Relaxed structures from a DFT study of the aqueous equilibrium [NiCl3(H2O)3]⁻ + Cl⁻ ⇌ [NiCl4(H2O)2]²⁻ + H2O

They can include metastable forms and fragments. Learned potentials proposed many of the starting structures.

A dissolved species (4 Cl and 1 Ni atoms, charge -2, triplet), relaxed in B3LYP-D4 in a continuum of water:
5
pbc="F F F"
Ni 0.093 0.061 0.013
Cl 0.02 1.806 1.54
Cl 1.974 -0.463 -1.245
Cl -0.473 -1.845 1.185
Cl -1.614 0.442 -1.493

A dissolved species (4 Cl, 4 H, 1 Ni and 2 O atoms, charge -2, triplet), relaxed in B3LYP-D4 in a continuum of water:
11
pbc="F F F"
Ni 0.211 0.374 -0.376
Cl 2.121 0.166 -1.825
Cl 1.502 1.088 1.645
Cl -0.572 2.58 -0.94
Cl -1.361 -0.848 -1.887
O 0.815 -1.583 0.442
O -1.574 0.238 0.909
H 1.338 -1.171 1.16
H -2.106 -0.183 0.203
H -1.85 1.171 0.895
H 1.477 -1.831 -0.226

A dissolved species (4 Cl, 2 H, 1 Ni and 1 O atoms, charge -2, triplet), relaxed in B3LYP-D4 in a continuum of water:
8
pbc="F F F"
Ni -0.631 0.051 -0.263
Cl -1.027 0.596 2.051
Cl -2.893 -0.488 -0.736
Cl -0.413 2.045 -1.481
Cl 0.292 -1.749 -1.57
O 1.486 0.158 0.44
H 1.365 0.097 1.404
H 1.82 -0.71 0.155

A dissolved species (4 Cl, 2 H, 1 Ni and 1 O atoms, charge -2, triplet), relaxed in B3LYP-D4 in a continuum of water:
8
pbc="F F F"
Ni -0.603 -0.332 -0.225
Cl -0.998 0.284 2.075
Cl -2.879 -0.776 -0.705
Cl -0.255 1.659 -1.448
Cl 0.259 -2.123 -1.499
O 1.538 0.047 0.501
H 1.694 0.831 -0.055
H 1.244 0.41 1.358

A dissolved species (4 Cl and 1 Ni atoms, charge -2, triplet), relaxed in B3LYP-D4 in a continuum of water:
5
pbc="F F F"
Ni 0.031 0.01 -0.071
Cl -1.632 1.446 0.626
Cl -0.771 -2.112 0.343
Cl 1.765 0.309 1.42
Cl 0.607 0.348 -2.318

A dissolved species (4 Cl, 4 H, 1 Ni and 2 O atoms, charge -2, triplet), relaxed in B3LYP-D4 in a continuum of water:
11
pbc="F F F"
Ni -0.054 -0.139 0.21
Cl -0.626 -1.481 2.153
Cl -2.063 -0.969 -0.975
Cl 1.959 0.718 1.358
Cl 0.535 1.24 -1.796
O -1.322 1.507 0.774
O 1.274 -1.607 -0.639
H -2.156 1.14 0.425
H -1.053 2.158 0.1
H 2.068 -1.396 -0.113
H 1.438 -1.172 -1.496

A dissolved species (4 Cl, 4 H, 1 Ni and 2 O atoms, charge -2, triplet), relaxed in B3LYP-D4 in a continuum of water:
11
pbc="F F F"
Ni -0.283 -0.071 0.228
Cl 0.376 1.831 -1.274
Cl 1.789 -1.298 -0.472
Cl -0.857 -1.92 1.7
Cl -2.298 1.139 0.837
O -1.154 -0.959 -1.534
O 0.971 0.914 1.681
H 1.166 1.718 1.163
H -0.4 -1.527 -1.778
H 1.779 0.378 1.594
H -1.088 -0.204 -2.146

A dissolved species (4 Cl and 1 Ni atoms, charge -2, singlet), relaxed in B3LYP-D4 in a continuum of water:
5
pbc="F F F"
Ni 0 0 0
Cl 1.127 -1.564 -1.164
Cl 1.946 0.831 0.77
Cl -1.946 -0.829 -0.774
Cl -1.127 1.561 1.167

A dissolved species with 12 outer waters (4 Cl, 24 H, 1 Ni and 12 O atoms, charge -2, triplet), relaxed in B3LYP-D4 in a continuum of water:
41
pbc="F F F"
Ni 1.267 1.527 0.253
Cl 1.115 2.958 2.056
Cl 3.081 1.11 -1.092
Cl 0.59 -0.519 1.101
Cl -0.338 2.212 -1.274
O -1.961 2.512 3.015
H -2.062 1.531 3.008
H -1.018 2.656 2.804
O -0.043 5.268 0.054
H -0.249 4.587 -0.61
H 0.331 4.741 0.785
O 4.712 -1.565 -0.057
H 3.901 -2.126 -0.042
H 4.354 -0.673 -0.223
O -3.748 0.087 0.422
H -3.11 -0.271 -0.231
H -3.595 1.062 0.391
O -2.231 -0.242 2.678
H -1.346 -0.377 2.284
H -2.833 -0.185 1.889
O 2.285 -2.913 -0.339
H 1.731 -2.318 0.199
H 2.208 -2.528 -1.246
O 2.161 -1.56 -2.754
H 1.233 -1.615 -3.094
H 2.258 -0.67 -2.365
O 4.937 -2.226 -2.841
H 3.986 -2.074 -3.009
H 5.021 -2.018 -1.885
O -0.445 -1.781 -3.579
H -0.686 -2.715 -3.675
H -0.923 -1.473 -2.773
O -1.6 -0.725 -1.295
H -1.338 0.206 -1.451
H -0.996 -0.989 -0.573
O -3.047 2.785 0.479
H -2.69 2.773 1.4
H -2.25 2.702 -0.079
O -2.881 -2.393 4.288
H -3.125 -3.117 3.692
H -2.654 -1.643 3.687

A dissolved species with 12 outer waters (4 Cl, 24 H, 1 Ni and 12 O atoms, charge -2, triplet), relaxed in B3LYP-D4 in a continuum of water:
41
pbc="F F F"
Ni 2.449 1.04 -0.163
Cl 2.88 3.279 -0.317
Cl 3.754 -0.728 -0.928
Cl 2.155 0.579 2.069
Cl 0.386 0.748 -1.192
O -2.689 -3.182 -0.743
H -1.994 -2.816 -1.349
H -3.528 -2.834 -1.081
O -0.659 -2.214 -2.292
H -0.573 -1.261 -2.109
H 0.128 -2.596 -1.822
O -1.954 -2.044 1.672
H -2.259 -2.46 0.83
H -2.032 -1.076 1.507
O 1.47 -3.108 -0.863
H 1.196 -2.861 0.055
H 2.183 -2.472 -1.061
O -3.617 2.415 -0.096
H -2.865 2.867 -0.561
H -4.168 2.048 -0.803
O -1.886 0.68 1.125
H -1.184 0.65 0.444
H -2.603 1.219 0.706
O 0.77 -2.318 1.678
H -0.22 -2.241 1.704
H 1.098 -1.402 1.781
O -0.422 2.395 2.732
H 0.427 1.914 2.664
H -1.04 1.812 2.23
O 3.741 -2.876 1.677
H 3.826 -2.21 0.971
H 2.781 -2.93 1.822
O 0.096 4.407 0.919
H -0.11 3.722 1.603
H 0.973 4.14 0.577
O -1.385 3.536 -1.22
H -0.898 3.921 -0.446
H -0.864 2.738 -1.429
O 2.264 -0.194 -3.831
H 2.874 -0.449 -3.115
H 1.501 0.163 -3.345

A dissolved species with 12 outer waters (4 Cl, 28 H, 1 Ni and 14 O atoms, charge -2, triplet), relaxed in B3LYP-D4 in a continuum of water:
47
pbc="F F F"
Ni 0.654 -0.926 0.156
Cl 2.465 0.457 1.025
Cl 2.132 -2.427 -1.144
Cl 0.733 -2.444 2.124
Cl 0.225 0.571 -1.845
O -1.031 -2.098 -0.577
O -0.763 0.204 1.157
H -0.955 -2.144 -1.559
H -0.786 1.193 1.113
H -0.893 -3.031 -0.295
H -0.884 -0.024 2.101
O -0.29 -2.227 -3.27
H -0.212 -1.254 -3.262
H 0.562 -2.511 -2.882
O -1.109 2.887 1.02
H -1.625 2.796 0.197
H -0.21 3.208 0.762
O 0.994 1.13 3.874
H 0.178 0.595 3.902
H 1.403 0.898 3.016
O 4.207 1.479 -1.494
H 3.762 1.168 -0.679
H 3.924 0.821 -2.171
O -2.638 1.676 -1.097
H -1.786 1.329 -1.445
H -3.1 2.033 -1.872
O -0.002 -4.65 0.066
H 0.72 -4.402 -0.54
H 0.259 -4.193 0.897
O 2.101 3.203 -2.128
H 1.434 2.488 -2.169
H 2.935 2.706 -1.956
O -3.51 -0.847 -0.079
H -2.672 -1.339 -0.23
H -3.309 0.056 -0.409
O -3.79 -0.896 2.658
H -4.34 -0.136 2.9
H -3.694 -0.838 1.672
O -1.283 -0.685 3.777
H -2.208 -0.791 3.442
H -0.794 -1.472 3.459
O 1.523 3.498 0.58
H 1.829 2.595 0.813
H 1.72 3.551 -0.384
O 3.044 -0.311 -3.295
H 2.89 -1.058 -2.675
H 2.192 0.161 -3.253

A dissolved species with 12 outer waters (4 Cl, 28 H, 1 Ni and 14 O atoms, charge -2, triplet), relaxed in B3LYP-D4 in a continuum of water:
47
pbc="F F F"
Ni 0.174 0.87 -0.712
Cl 0.793 3.002 0.373
Cl 2.32 0.764 -1.882
Cl 0.973 -0.525 1.222
Cl -0.964 2.047 -2.628
O -0.407 -0.94 -1.704
O -1.671 0.833 0.296
H -0.244 -0.789 -2.662
H -2.458 0.982 -0.275
H 0.145 -1.752 -1.501
H -1.737 1.476 1.043
O -3.748 0.884 -1.576
H -3.619 -0.091 -1.568
H -3.051 1.221 -2.175
O -0.178 -4.537 0.684
H -0.8 -3.809 0.94
H -0.745 -5.263 0.384
O -1.712 -2.359 1.306
H -2.227 -2.172 0.491
H -0.98 -1.71 1.285
O 0.487 -0.204 -4.28
H 1.287 0.014 -3.757
H -0.059 0.599 -4.158
O 1.147 4.443 -2.46
H 0.5 3.783 -2.781
H 1.237 4.173 -1.524
O 3.229 1.685 1.884
H 2.82 0.807 1.756
H 2.601 2.26 1.395
O 1.018 -3.179 -1.408
H 0.644 -3.71 -0.665
H 1.891 -2.854 -1.091
O -0.168 0.759 3.877
H 0.157 0.274 3.084
H -0.595 0.088 4.431
O 2.27 2.077 4.52
H 1.405 1.627 4.42
H 2.676 1.983 3.631
O -2.936 -1.757 -1.186
H -3.177 -2.518 -1.735
H -2.022 -1.498 -1.473
O -1.598 2.616 2.394
H -1.179 1.996 3.034
H -0.834 3.008 1.923
O 3.329 -1.875 -0.485
H 2.859 -1.662 0.342
H 3.147 -1.073 -1.026
